Relaxed crystal structures

LaP5O14 (Pmna), relaxed in r2SCAN:
{"group": "Pmna", "cell": {"a": 13.205, "b": 8.855, "c": 9.172}, "sites": [["La", "4h", 0, 0.2231, 0.1893], ["P", "4e", 0.2066, 0, 0], ["P", "4f", 0.177, 0.5, 0], ["P", "4h", 0, 0.1871, 0.7516], ["P", "8i", 0.1635, 0.2645, 0.5507], ["O", "4h", 0, 0.0349, 0.6848], ["O", "4h", 0, 0.2105, 0.9108], ["O", "8i", 0.0935, 0.2861, 0.687], ["O", "8i", 0.1131, 0.2755, 0.4088], ["O", "8i", 0.1226, 0.4188, 0.1166], ["O", "8i", 0.1533, 0.0862, 0.1143], ["O", "8i", 0.2157, 0.1097, 0.5852], ["O", "8i", 0.2449, 0.3879, 0.5829]]}

LaInP2S6 (P21), relaxed in r2SCAN:
{"group": "P2_1", "cell": {"a": 9.908, "b": 7.595, "c": 6.579, "beta": 91.07}, "sites": [["La", "2a", 1.0061, 0.369, 0.7073], ["In", "2a", 0.5052, 0.592, 0.8024], ["P", "2a", 0.824, 0.3736, 0.1828], ["P", "2a", 0.6997, 0.5935, 0.306], ["S", "2a", 0.012, 0.4818, 0.1509], ["S", "2a", 0.5141, 0.5051, 0.3426], ["S", "2a", 0.7456, 0.2895, 0.9176], ["S", "2a", 0.81, 0.664, 0.5625], ["S", "2a", 0.822, 0.1864, 0.4073], ["S", "2a", 0.7241, 0.7878, 0.1011]]}

NaLaSn2(P2S6)2 (P1), relaxed in r2SCAN:
{"group": "P1", "cell": {"a": 9.393, "b": 7.552, "c": 6.583, "alpha": 89.61, "beta": 91.26, "gamma": 89.36}, "sites": [["La", "1a", 0.2484, 0.3873, 0.9616], ["Na", "1a", 0.2434, 0.8861, 0.5451], ["Sn", "1a", 0.7571, 0.6593, 0.0698], ["Sn", "1a", 0.7247, 0.15, 0.4615], ["P", "1a", 0.0699, 0.3866, 0.4376], ["P", "1a", 0.4302, 0.891, 0.0662], ["P", "1a", 0.9328, 0.6014, 0.5602], ["P", "1a", 0.5651, 0.1028, 0.9386], ["S", "1a", 0.2615, 0.4988, 0.3936], ["S", "1a", 0.2419, 1.0098, 0.1196], ["S", "1a", 0.7372, 0.498, 0.5986], ["S", "1a", 0.7611, -0.0003, 0.8932], ["S", "1a", 0.9727, 0.309, 0.1773], ["S", "1a", 0.5435, 0.8123, 0.3167], ["S", "1a", 0.034, 0.6813, 0.8198], ["S", "1a", 0.4645, 0.1918, 0.6797], ["S", "1a", 0.0687, 0.199, 0.6583], ["S", "1a", 0.4289, 0.7018, 0.8501], ["S", "1a", 0.9365, 0.8017, 0.3532], ["S", "1a", 0.5539, 0.3004, 0.1467]]}

NaLaSn2(P2S6)2 (P1), relaxed in SCAN:
{"group": "P1", "cell": {"a": 9.393, "b": 7.531, "c": 6.572, "alpha": 89.54, "beta": 91.25, "gamma": 89.39}, "sites": [["La", "1a", 0.2486, 0.3881, 0.9611], ["Na", "1a", 0.2425, 0.886, 0.5432], ["Sn", "1a", 0.757, 0.6603, 0.0719], ["Sn", "1a", 0.724, 0.1536, 0.4614], ["P", "1a", 0.07, 0.3866, 0.4381], ["P", "1a", 0.4301, 0.8906, 0.0652], ["P", "1a", 0.9337, 0.6011, 0.5598], ["P", "1a", 0.5649, 0.1024, 0.9394], ["S", "1a", 0.2611, 0.4989, 0.3938], ["S", "1a", 0.2426, 0.0094, 0.1197], ["S", "1a", 0.7379, 0.4987, 0.5984], ["S", "1a", 0.7608, 1.0007, 0.8955], ["S", "1a", 0.9738, 0.3086, 0.1779], ["S", "1a", 0.5421, 0.8101, 0.3156], ["S", "1a", 0.0345, 0.6818, 0.8185], ["S", "1a", 0.4653, 0.1919, 0.6801], ["S", "1a", 0.0695, 0.1989, 0.6588], ["S", "1a", 0.4278, 0.703, 0.8478], ["S", "1a", 0.9367, 0.8017, 0.3531], ["S", "1a", 0.5534, 0.3008, 0.1462]]}

LaAgSn2(P2S6)2 (P1), relaxed in r2SCAN:
{"group": "P1", "cell": {"a": 9.641, "b": 7.399, "c": 6.492, "alpha": 88.02, "beta": 91.22, "gamma": 88.62}, "sites": [["La", "1a", 0.2452, 0.3921, 0.9625], ["Ag", "1a", 0.2733, 0.9486, 0.5603], ["Sn", "1a", 0.7696, 0.6482, 0.0669], ["Sn", "1a", 0.7205, 0.1423, 0.4592], ["P", "1a", 0.0708, 0.3801, 0.4425], ["P", "1a", 0.4296, 0.8902, 0.0664], ["P", "1a", 0.9334, 0.5986, 0.5599], ["P", "1a", 0.5608, 0.1102, 0.9375], ["S", "1a", 0.2537, 0.5001, 0.3963], ["S", "1a", 0.2506, 0.0107, 0.1554], ["S", "1a", 0.7434, 0.4923, 0.5984], ["S", "1a", 0.7537, 1.0068, 0.894], ["S", "1a", 0.9765, 0.3014, 0.1814], ["S", "1a", 0.5468, 0.7882, 0.3049], ["S", "1a", 0.0262, 0.6828, 0.8227], ["S", "1a", 0.4676, 0.2089, 0.6709], ["S", "1a", 0.0759, 0.1838, 0.6703], ["S", "1a", 0.4055, 0.7233, 0.8264], ["S", "1a", 0.9352, 0.8024, 0.343], ["S", "1a", 0.547, 0.309, 0.1448]]}

NaLaSn2(P2Se6)(P2S6) (P1), relaxed in r2SCAN:
{"group": "P1", "cell": {"a": 9.621, "b": 7.71, "c": 6.753, "alpha": 89.85, "beta": 91.48, "gamma": 89.55}, "sites": [["La", "1a", 0.2364, 0.3923, 0.9662], ["Na", "1a", 0.2234, 0.8837, 0.5502], ["Sn", "1a", 0.7584, 0.656, 0.0723], ["Sn", "1a", 0.7234, 0.1514, 0.4664], ["P", "1a", 0.0691, 0.3896, 0.4362], ["P", "1a", 0.4318, 0.8914, 0.0622], ["P", "1a", 0.9336, 0.5969, 0.5598], ["P", "1a", 0.5639, 0.1037, 0.9423], ["S", "1a", 0.2541, 0.5035, 0.3863], ["Se", "1a", 0.2309, 0.0108, 0.1192], ["S", "1a", 0.7442, 0.4931, 0.6034], ["Se", "1a", 0.7718, 0.9981, 0.8955], ["S", "1a", 0.9736, 0.3096, 0.1829], ["Se", "1a", 0.5505, 0.8046, 0.3257], ["S", "1a", 0.0357, 0.6767, 0.8118], ["Se", "1a", 0.4589, 0.1982, 0.6693], ["S", "1a", 0.0721, 0.2075, 0.6536], ["Se", "1a", 0.4342, 0.6941, 0.8321], ["S", "1a", 0.9331, 0.7938, 0.3597], ["Se", "1a", 0.5498, 0.3128, 0.1601]]}

LaSn3SiP3S12 (P1), relaxed in r2SCAN:
{"group": "P1", "cell": {"a": 9.426, "b": 7.641, "c": 6.618, "alpha": 90.63, "beta": 91.81, "gamma": 89.5}, "sites": [["La", "1a", 0.2514, 0.3809, 0.9582], ["Sn", "1a", 0.2861, 0.8718, 0.5234], ["Sn", "1a", 0.7962, 0.6, 0.0407], ["Sn", "1a", 0.7878, 0.1305, 0.5052], ["Si", "1a", 0.0718, 0.3949, 0.4253], ["P", "1a", 0.4319, 0.8927, 0.0617], ["P", "1a", 0.9348, 0.6046, 0.5636], ["P", "1a", 0.5595, 0.1066, 0.9307], ["S", "1a", 0.2719, 0.5002, 0.3862], ["S", "1a", 0.2391, 1.005, 0.106], ["S", "1a", 0.7417, 0.4988, 0.6169], ["S", "1a", 0.7539, 0.0019, 0.8816], ["S", "1a", 0.9681, 0.3166, 0.1532], ["S", "1a", 0.5294, 0.8145, 0.3217], ["S", "1a", 0.0342, 0.6857, 0.8317], ["S", "1a", 0.4463, 0.1801, 0.6774], ["S", "1a", 0.0629, 0.1948, 0.6407], ["S", "1a", 0.4332, 0.6982, 0.8465], ["S", "1a", 0.9314, 0.8039, 0.3605], ["S", "1a", 0.5501, 0.3025, 0.1338]]}

PbLaSn2SiP3S12 (P1), relaxed in r2SCAN:
{"group": "P1", "cell": {"a": 9.342, "b": 7.637, "c": 6.668, "alpha": 90.44, "beta": 91.83, "gamma": 89.46}, "sites": [["La", "1a", 0.2521, 0.3821, 0.9607], ["Pb", "1a", 0.2657, 0.8782, 0.528], ["Sn", "1a", 0.7817, 0.5913, 0.0293], ["Sn", "1a", 0.7845, 0.1147, 0.5001], ["Si", "1a", 0.0705, 0.3934, 0.4224], ["P", "1a", 0.4357, 0.893, 0.0667], ["P", "1a", 0.9348, 0.6032, 0.5663], ["P", "1a", 0.5622, 0.106, 0.9294], ["S", "1a", 0.2721, 0.4993, 0.3836], ["S", "1a", 0.2398, 0.0067, 0.1047], ["S", "1a", 0.7398, 0.4999, 0.6241], ["S", "1a", 0.7568, -0.0032, 0.8778], ["S", "1a", 0.9665, 0.314, 0.153], ["S", "1a", 0.5356, 0.8191, 0.323], ["S", "1a", 0.0374, 0.6821, 0.8303], ["S", "1a", 0.4485, 0.1858, 0.6807], ["S", "1a", 0.0629, 0.1948, 0.6407], ["S", "1a", 0.435, 0.6979, 0.8554], ["S", "1a", 0.932, 0.8047, 0.3659], ["S", "1a", 0.5574, 0.3019, 0.1331]]}

SrLaSn2SiP3S12 (P1), relaxed in r2SCAN:
{"group": "P1", "cell": {"a": 9.313, "b": 7.634, "c": 6.689, "alpha": 90.12, "beta": 91.79, "gamma": 89.4}, "sites": [["La", "1a", 0.2485, 0.382, 0.9613], ["Sr", "1a", 0.2498, 0.8796, 0.5385], ["Sn", "1a", 0.7536, 0.5828, 0.0249], ["Sn", "1a", 0.783, 0.1061, 0.4961], ["Si", "1a", 0.0669, 0.3932, 0.4189], ["P", "1a", 0.4377, 0.8942, 0.0729], ["P", "1a", 0.9344, 0.6036, 0.5686], ["P", "1a", 0.563, 0.1054, 0.9276], ["S", "1a", 0.2689, 0.4997, 0.3797], ["S", "1a", 0.2398, 0.006, 0.1035], ["S", "1a", 0.7379, 0.5012, 0.6279], ["S", "1a", 0.7571, 0.994, 0.8765], ["S", "1a", 0.9632, 0.3128, 0.1522], ["S", "1a", 0.5391, 0.8217, 0.3266], ["S", "1a", 0.0432, 0.681, 0.8254], ["S", "1a", 0.4476, 0.1875, 0.6827], ["S", "1a", 0.0609, 0.1957, 0.6407], ["S", "1a", 0.438, 0.6979, 0.8637], ["S", "1a", 0.9311, 0.8066, 0.3692], ["S", "1a", 0.5594, 0.3017, 0.1331]]}

PbLaSn2GeP3S12 (P1), relaxed in SCAN:
{"group": "P1", "cell": {"a": 9.313, "b": 7.659, "c": 6.718, "alpha": 90.16, "beta": 92.01, "gamma": 89.57}, "sites": [["La", "1a", 0.2504, 0.3798, 0.9604], ["Pb", "1a", 0.2664, 0.8759, 0.5263], ["Sn", "1a", 0.7713, 0.5722, 0.0284], ["Sn", "1a", 0.7873, 0.1054, 0.5023], ["Ge", "1a", 0.0679, 0.3976, 0.4209], ["P", "1a", 0.4357, 0.8938, 0.067], ["P", "1a", 0.9313, 0.61, 0.5747], ["P", "1a", 0.5618, 0.1035, 0.9253], ["S", "1a", 0.2792, 0.5061, 0.3725], ["S", "1a", 0.2402, 0.0068, 0.1065], ["S", "1a", 0.7377, 0.5032, 0.6307], ["S", "1a", 0.7553, 0.9932, 0.8754], ["S", "1a", 0.9631, 0.306, 0.1408], ["S", "1a", 0.5374, 0.8214, 0.3208], ["S", "1a", 0.0392, 0.6817, 0.8313], ["S", "1a", 0.4469, 0.1855, 0.6814], ["S", "1a", 0.0636, 0.187, 0.6453], ["S", "1a", 0.4335, 0.6988, 0.8598], ["S", "1a", 0.9293, 0.8067, 0.3723], ["S", "1a", 0.5596, 0.2988, 0.128]]}

CaLaSn2SiP3S12 (P1), relaxed in SCAN:
{"group": "P1", "cell": {"a": 9.281, "b": 7.556, "c": 6.603, "alpha": 90.24, "beta": 91.89, "gamma": 89.7}, "sites": [["La", "1a", 0.2498, 0.3846, 0.9575], ["Ca", "1a", 0.2518, 0.8763, 0.5341], ["Sn", "1a", 0.7621, 0.5826, 0.0317], ["Sn", "1a", 0.7822, 0.101, 0.4901], ["Si", "1a", 0.0694, 0.3917, 0.4203], ["P", "1a", 0.4349, 0.8954, 0.076], ["P", "1a", 0.9367, 0.603, 0.5696], ["P", "1a", 0.5604, 0.1052, 0.9268], ["S", "1a", 0.2694, 0.5078, 0.3838], ["S", "1a", 0.2403, 0.011, 0.1222], ["S", "1a", 0.7398, 0.5012, 0.6287], ["S", "1a", 0.7552, 0.9957, 0.8766], ["S", "1a", 0.9644, 0.3131, 0.1485], ["S", "1a", 0.536, 0.817, 0.3306], ["S", "1a", 0.046, 0.6886, 0.8255], ["S", "1a", 0.4419, 0.1795, 0.679], ["S", "1a", 0.0657, 0.1862, 0.6361], ["S", "1a", 0.4286, 0.7053, 0.8558], ["S", "1a", 0.9372, 0.8054, 0.3656], ["S", "1a", 0.5585, 0.3066, 0.1302]]}

BaLaSn2SiP3S12 (P1), relaxed in SCAN:
{"group": "P1", "cell": {"a": 9.367, "b": 7.698, "c": 6.743, "alpha": 89.79, "beta": 91.75, "gamma": 89.12}, "sites": [["La", "1a", 0.2462, 0.3793, 0.9648], ["Ba", "1a", 0.2486, 0.8854, 0.5412], ["Sn", "1a", 0.7444, 0.5761, 0.0199], ["Sn", "1a", 0.783, 0.1072, 0.4993], ["Si", "1a", 0.0632, 0.3945, 0.4194], ["P", "1a", 0.4417, 0.8939, 0.0668], ["P", "1a", 0.9321, 0.6038, 0.569], ["P", "1a", 0.565, 0.1061, 0.927], ["S", "1a", 0.2662, 0.4912, 0.3767], ["S", "1a", 0.2418, -0.0004, 0.0812], ["S", "1a", 0.7365, 0.5039, 0.6277], ["S", "1a", 0.7574, 0.9952, 0.8765], ["S", "1a", 0.9637, 0.3095, 0.1567], ["S", "1a", 0.5415, 0.8273, 0.3204], ["S", "1a", 0.04, 0.6721, 0.8254], ["S", "1a", 0.454, 0.1985, 0.6865], ["S", "1a", 0.0543, 0.206, 0.6481], ["S", "1a", 0.4463, 0.6917, 0.8708], ["S", "1a", 0.9245, 0.8075, 0.3743], ["S", "1a", 0.5595, 0.2952, 0.1359]]}

NaPbLaSn(P2S6)2 (P1), relaxed in SCAN:
{"group": "P1", "cell": {"a": 9.414, "b": 7.479, "c": 6.574, "alpha": 90.33, "beta": 91.66, "gamma": 89.22}, "sites": [["La", "1a", 0.2493, 0.3844, 0.9599], ["Na", "1a", 0.2444, 0.8845, 0.5444], ["Pb", "1a", 0.7575, 0.6144, 0.041], ["Sn", "1a", 0.7284, 0.0908, 0.4636], ["P", "1a", 0.0675, 0.389, 0.4354], ["P", "1a", 0.434, 0.8924, 0.0682], ["P", "1a", 0.9331, 0.6056, 0.5637], ["P", "1a", 0.5622, 0.1043, 0.9315], ["S", "1a", 0.2592, 0.4989, 0.3934], ["S", "1a", 0.2449, 0.0082, 0.1208], ["S", "1a", 0.7417, 0.5001, 0.6056], ["S", "1a", 0.7561, -0.0023, 0.8779], ["S", "1a", 0.9735, 0.3063, 0.1716], ["S", "1a", 0.5449, 0.8082, 0.3202], ["S", "1a", 0.0383, 0.6834, 0.8232], ["S", "1a", 0.4572, 0.1881, 0.677], ["S", "1a", 0.0673, 0.1991, 0.652], ["S", "1a", 0.4323, 0.6971, 0.8546], ["S", "1a", 0.9363, 0.8046, 0.3565], ["S", "1a", 0.5556, 0.2992, 0.1459]]}

NaPbLaSn(P2S6)2 (P1), relaxed in r2SCAN:
{"group": "P1", "cell": {"a": 9.415, "b": 7.498, "c": 6.596, "alpha": 90.28, "beta": 91.62, "gamma": 89.32}, "sites": [["La", "1a", 0.2489, 0.3845, 0.9602], ["Na", "1a", 0.2454, 0.8849, 0.5432], ["Pb", "1a", 0.7566, 0.6187, 0.0436], ["Sn", "1a", 0.7283, 0.1021, 0.4662], ["P", "1a", 0.0681, 0.3886, 0.4348], ["P", "1a", 0.4336, 0.8924, 0.0683], ["P", "1a", 0.933, 0.6055, 0.563], ["P", "1a", 0.5635, 0.105, 0.9328], ["S", "1a", 0.2602, 0.4989, 0.392], ["S", "1a", 0.2438, 0.0085, 0.1186], ["S", "1a", 0.7412, 0.4977, 0.6048], ["S", "1a", 0.7577, 0.9993, 0.8794], ["S", "1a", 0.9724, 0.3064, 0.1722], ["S", "1a", 0.5448, 0.8111, 0.3203], ["S", "1a", 0.0383, 0.6825, 0.8229], ["S", "1a", 0.459, 0.1901, 0.6778], ["S", "1a", 0.0674, 0.1989, 0.6518], ["S", "1a", 0.4331, 0.6971, 0.8546], ["S", "1a", 0.9358, 0.8048, 0.357], ["S", "1a", 0.5557, 0.2995, 0.1476]]}

NaLaSn2(P2S6)2 (P1), relaxed in r2SCAN:
{"group": "P1", "cell": {"a": 9.421, "b": 7.496, "c": 6.683, "alpha": 89.65, "beta": 90.96, "gamma": 89.61}, "sites": [["La", "1a", 0.2534, 0.3831, 0.9669], ["Sn", "1a", 0.2068, 0.8839, 0.5182], ["Sn", "1a", 0.7131, 0.6391, 0.0116], ["Na", "1a", 0.7341, 0.1154, 0.4559], ["P", "1a", 0.0672, 0.39, 0.4335], ["P", "1a", 0.4349, 0.8948, 0.0681], ["P", "1a", 0.9348, 0.6076, 0.5639], ["P", "1a", 0.5616, 0.1127, 0.932], ["S", "1a", 0.2606, 0.5041, 0.3925], ["S", "1a", 0.2368, 0.9977, 0.1043], ["S", "1a", 0.7419, 0.5083, 0.6086], ["S", "1a", 0.7514, -0.0015, 0.8795], ["S", "1a", 0.9774, 0.3036, 0.1788], ["S", "1a", 0.5391, 0.8099, 0.3148], ["S", "1a", 0.0489, 0.6829, 0.8132], ["S", "1a", 0.451, 0.2009, 0.6898], ["S", "1a", 0.066, 0.2051, 0.659], ["S", "1a", 0.4424, 0.6984, 0.854], ["S", "1a", 0.9452, 0.8109, 0.3616], ["S", "1a", 0.554, 0.3012, 0.1485]]}

NaLaSn2(P2S6)2 (P1), no spin, relaxed in r2SCAN:
{"group": "P1", "cell": {"a": 9.392, "b": 7.553, "c": 6.582, "alpha": 89.61, "beta": 91.27, "gamma": 89.37}, "sites": [["La", "1a", 0.2472, 0.3872, 0.9611], ["Na", "1a", 0.242, 0.886, 0.5448], ["Sn", "1a", 0.7554, 0.6591, 0.0696], ["Sn", "1a", 0.7234, 0.1497, 0.4611], ["P", "1a", 0.0686, 0.3864, 0.4373], ["P", "1a", 0.4288, 0.8909, 0.0658], ["P", "1a", 0.9315, 0.6011, 0.5598], ["P", "1a", 0.5638, 0.1027, 0.9383], ["S", "1a", 0.2602, 0.4987, 0.3932], ["S", "1a", 0.2405, 0.0095, 0.1191], ["S", "1a", 0.736, 0.4978, 0.5981], ["S", "1a", 0.7597, 0.9995, 0.8929], ["S", "1a", 0.9714, 0.3087, 0.1769], ["S", "1a", 0.5422, 0.8122, 0.3164], ["S", "1a", 0.0328, 0.6811, 0.8194], ["S", "1a", 0.4632, 0.1917, 0.6793], ["S", "1a", 0.0674, 0.1987, 0.658], ["S", "1a", 0.4276, 0.7017, 0.8497], ["S", "1a", 0.9353, 0.8014, 0.3527], ["S", "1a", 0.5526, 0.3002, 0.1464]]}
